Relaxed structures: P63/mmc C(0001) on P6/mmm ZrB2(11-20)

11 cells of C(0001) on 3 of ZrB2(11-20), with [5-4-10] along [1-101]; the film is strained by +2.4% and −0.9% in the plane and +0.3% along its normal. The learned potential PET-MAD placed the film on the substrate, for up to three pairs of terminations. DFT then relaxed up to 6 Å on each side of the interface, with the rest of the substrate held and the rest of the film rigid, and the same atoms of each slab alone.

The interface (B48C88Zr24), relaxed in r2SCAN+rVV10:
160
Lattice="3.5471 5.4812 0 -7.0942 5.4812 0 0 0 38.4" pbc="T T F"
Zr -3.547 2.74 7.046
Zr 0 2.74 7.046
Zr -3.547 8.221 7.046
B -5.32 4.626 7.18
B -1.773 4.626 7.18
B 1.774 4.626 7.18
B -5.322 6.335 7.18
B -1.774 6.335 7.18
B 1.773 6.335 7.18
B -1.773 1.835 8.643
B -1.772 3.645 8.644
B 1.775 3.645 8.644
B -5.32 7.316 8.643
B -1.773 7.316 8.643
B -1.772 9.126 8.644
Zr -7.093 5.481 8.658
Zr -3.546 5.481 8.658
Zr 0.001 5.481 8.658
Zr -3.547 2.741 10.234
Zr 0 2.741 10.234
Zr -3.547 8.222 10.234
B -5.32 4.567 10.252
B -1.773 4.567 10.252
B 1.774 4.567 10.252
B -5.321 6.396 10.253
B -1.774 6.396 10.253
B 1.773 6.396 10.253
Zr 0 0 11.825
B -1.774 1.827 11.825
B -1.774 3.654 11.825
B 1.774 3.654 11.825
Zr -3.547 5.481 11.825
Zr 0 5.481 11.825
B -5.321 7.308 11.825
B -1.774 7.308 11.825
B -1.774 9.135 11.825
Zr -3.547 2.741 13.393
Zr -0.001 2.74 13.393
B -5.324 4.569 13.413
B -1.772 4.568 13.407
B 1.776 4.568 13.411
B -5.323 6.394 13.411
B -1.775 6.394 13.407
B 1.776 6.393 13.412
Zr -3.546 8.222 13.393
B -1.772 1.821 14.986
B -1.771 3.657 14.977
B 1.777 3.658 14.982
Zr -3.548 5.477 15.001
Zr 0 5.484 15
Zr 3.547 5.481 15.008
B -5.325 7.304 14.982
B -1.777 7.305 14.978
B -1.776 9.141 14.986
Zr 0 2.735 16.589
B -5.32 4.589 16.614
B -1.774 4.589 16.596
B 1.771 4.588 16.604
B -5.319 6.373 16.604
B -1.774 6.371 16.596
B 1.771 6.372 16.612
Zr -3.549 8.226 16.589
Zr 0 8.221 16.594
B -1.77 1.915 18.012
B -1.77 3.582 17.999
B 1.785 3.573 17.993
B -5.333 7.389 17.993
B -1.779 7.379 18
B -1.778 9.044 18.012
Zr -3.557 5.498 18.268
Zr 0.008 5.463 18.269
Zr 3.543 5.482 18.489
C 0.531 1.336 20.848
C 2.146 5.32 20.824
C -5.711 5.647 20.825
C -4.095 9.632 20.849
C -0.873 1.174 20.861
C -1.729 2.339 20.947
C 1.073 2.664 20.894
C -3.984 3.314 20.938
C 0.213 3.816 20.892
C -3.45 4.648 20.902
C -2.045 4.815 20.942
C 0.734 5.149 20.857
C -4.299 5.817 20.857
C -1.519 6.15 20.941
C -0.114 6.319 20.898
C -3.774 7.149 20.895
C 0.42 7.653 20.939
C -4.632 8.303 20.895
C -1.834 8.627 20.948
C -2.69 9.792 20.86
C -1.193 3.65 20.956
C -2.369 7.316 20.957
C -0.016 0.101 24.218
C -0.869 1.265 24.222
C -0.338 2.593 24.226
C 1.066 2.759 24.223
C -2.595 3.591 24.231
C -1.19 3.757 24.229
C 1.597 4.087 24.22
C -4.852 4.587 24.224
C -3.448 4.754 24.229
C -0.66 5.085 24.231
C 0.744 5.251 24.222
C -5.706 5.749 24.218
C -2.918 6.083 24.226
C -1.514 6.249 24.229
C 1.274 6.58 24.224
C -5.175 7.077 24.219
C -3.771 7.246 24.227
C -0.981 7.576 24.233
C 0.422 7.744 24.231
C -3.239 8.573 24.223
C -1.835 8.74 24.228
C -4.093 9.736 24.22
C -0.903 1.262 27.547
C 0.499 1.427 27.547
C -1.758 2.424 27.547
C 1.031 2.757 27.547
C -4.016 3.42 27.547
C -1.226 3.753 27.547
C 0.176 3.918 27.547
C -3.483 4.75 27.547
C -2.081 4.915 27.547
C 0.709 5.248 27.547
C 2.111 5.413 27.547
C -5.74 5.746 27.547
C -4.338 5.912 27.547
C -1.548 6.245 27.547
C -0.146 6.41 27.547
C -3.806 7.241 27.547
C -2.403 7.406 27.547
C 0.386 7.739 27.547
C -4.661 8.403 27.547
C -1.871 8.736 27.547
C -4.128 9.733 27.547
C -2.726 9.898 27.547
C -0.107 0.094 31.063
C -0.962 1.256 31.063
C -0.429 2.585 31.063
C 0.973 2.751 31.063
C -2.687 3.582 31.063
C -1.284 3.747 31.063
C 1.506 4.08 31.063
C -4.944 4.579 31.063
C -3.542 4.744 31.063
C -0.752 5.077 31.063
C 0.65 5.242 31.063
C -5.799 5.741 31.063
C -3.009 6.073 31.063
C -1.607 6.239 31.063
C 1.183 6.572 31.063
C -5.266 7.07 31.063
C -3.864 7.235 31.063
C -1.074 7.568 31.063
C 0.328 7.734 31.063
C -3.332 8.565 31.063
C -1.929 8.73 31.063
C -4.186 9.727 31.063

The strained slab of P63/mmc C(0001) alone (C88), relaxed in r2SCAN+rVV10:
88
Lattice="3.5471 5.4812 0 -7.0942 5.4812 0 0 0 24" pbc="T T F"
C -0.866 1.261 6.991
C 0.539 1.43 6.99
C -1.717 2.427 6.99
C 1.069 2.757 6.99
C -3.974 3.421 6.989
C -1.188 3.754 6.99
C 0.217 3.921 6.989
C -3.448 4.75 6.99
C -2.042 4.917 6.991
C 0.75 5.247 6.991
C 2.155 5.414 6.99
C -5.703 5.747 6.992
C -4.298 5.917 6.991
C -1.51 6.243 6.992
C -0.105 6.409 6.992
C -3.767 7.243 6.99
C -2.361 7.408 6.989
C 0.425 7.737 6.99
C -4.621 8.405 6.99
C -1.832 8.735 6.989
C -4.089 9.73 6.99
C -2.684 9.9 6.991
C 0.001 0.051 10.365
C -0.851 1.216 10.366
C -0.321 2.543 10.366
C 1.084 2.71 10.366
C -2.577 3.541 10.364
C -1.172 3.708 10.365
C 1.617 4.036 10.366
C -4.829 4.537 10.365
C -3.426 4.708 10.366
C -0.641 5.035 10.365
C 0.763 5.199 10.366
C -5.687 5.697 10.365
C -2.898 6.037 10.366
C -1.492 6.2 10.365
C 1.292 6.528 10.366
C -5.159 7.026 10.364
C -3.756 7.197 10.365
C -0.962 7.527 10.366
C 0.443 7.694 10.364
C -3.22 8.522 10.365
C -1.814 8.691 10.366
C -4.073 9.685 10.364
C -0.827 1.25 13.739
C 0.575 1.416 13.739
C -1.682 2.412 13.739
C 1.107 2.745 13.739
C -3.94 3.409 13.739
C -1.15 3.742 13.739
C 0.252 3.907 13.739
C -3.407 4.739 13.739
C -2.005 4.904 13.739
C 0.785 5.237 13.739
C 2.187 5.402 13.739
C -5.664 5.735 13.739
C -4.262 5.9 13.739
C -1.472 6.233 13.739
C -0.07 6.399 13.739
C -3.73 7.23 13.739
C -2.327 7.395 13.739
C 0.462 7.728 13.739
C -4.585 8.392 13.739
C -1.795 8.725 13.739
C -4.052 9.721 13.739
C -2.65 9.887 13.739
C -0.031 0.083 17.255
C -0.886 1.245 17.255
C -0.353 2.574 17.255
C 1.049 2.739 17.255
C -2.611 3.571 17.255
C -1.208 3.736 17.255
C 1.581 4.069 17.255
C -4.868 4.567 17.255
C -3.466 4.733 17.255
C -0.676 5.066 17.255
C 0.727 5.231 17.255
C -5.723 5.729 17.255
C -2.933 6.062 17.255
C -1.531 6.228 17.255
C 1.259 6.56 17.255
C -5.19 7.059 17.255
C -3.788 7.224 17.255
C -0.998 7.557 17.255
C 0.404 7.722 17.255
C -3.256 8.554 17.255
C -1.853 8.719 17.255
C -4.111 9.716 17.255
